Trigonal Sc2SiGeSe6 from first principles

Sc2SiGeSe6 was derived from ScSiSe3 (R-3; itself a constructed crystal) by replacing 50% of the Si by Ge in an ordered pattern.

Our DFT code relaxed the cell in r2SCAN+D3(BJ), with our DFT code's soft PAW datasets, plane waves to 500 eV, Gaussian smearing of 0.02 eV. That geometry also served for G0W0@HSE06 (VASP). A copy was also relaxed with rVV10 (our DFT code).

Computing times, on virtual CPUs of a shared AMD EPYC server
Method | k-points | One run
r2SCAN+D3(BJ) (our DFT code) | 5×5×5 | 85 s on 1 CPU
r2SCAN+D3(BJ) (GPAW) | 5×5×5 | not given
rVV10 (our DFT code) | 5×5×5 | 50 s on 1 CPU
MS2 (GPAW) | 5×5×5 | not given
mTASK (VASP) | 5×5×5 | not given
r2SCANh (VASP) | 3×3×3 | not given
HSE06+D3(BJ) (our DFT code) | 3×3×3 | 52 s on 2 CPUs
G0W0@HSE06 (VASP) | 3×3×3 | not given
evGW@r2SCAN (VASP) | 2×2×2 | not given
One run is the wall time to compute the 10-atom cell from scratch, at fixed geometry with those k-points, plus any analysis of its bands, orbitals and charges, which differs between methods. Semilocal runs correct the energies, forces and stresses of HSE06+D3(BJ) (our DFT code) for a coarse k-mesh, and a single run's time leaves them out.

The G0W0@HSE06 k-mesh misses a band edge, which was reached by a step of 0.08 eV along the r2SCAN+D3(BJ) bands.

data_Sc2SiGeSe6
_symmetry_space_group_name_H-M 'R3'
_symmetry_Int_Tables_number 146
_cell_length_a 6.525
_cell_length_b 6.525
_cell_length_c 19.914
_cell_angle_alpha 90
_cell_angle_beta 90
_cell_angle_gamma 120
loop_
_atom_site_label
_atom_site_fract_x
_atom_site_fract_y
_atom_site_fract_z
Ge1 0 0 0.4441
Si1 0 0 0.5593
Sc1 0 0 0.1657
Sc2 0 0 0.833
Se1 0.3325 0.0055 0.2525
Se2 0.3339 0.316 0.0802

Property | r2SCAN+D3(BJ) | G0W0@HSE06 | rVV10
Band gap (eV) | 1.43 | 2.51 | 1.08
Formation energy (eV/atom) | −1.178 | n/a | −0.979
Volume per atom (Å³) | 24.48 | n/a | 25.20
Bulk modulus (GPa) | n/a | n/a | 33
Harmonic-mean electron mass (m_e) | 0.907 | n/a | 0.992

In r2SCAN+D3(BJ) the gap is indirect; the valence edge is mainly Se p. evGW@r2SCAN tends to overestimate gaps. The self-consistent evGW@r2SCAN in the program VASP gives a band gap of 2.84 eV. The machine-learned potential PET-OMAD-S+D3(BJ) disagrees on the volume per atom, giving 22.25 Å³.

At 0 K, r2SCAN+D3(BJ) finds no imaginary vibration at the zone centre.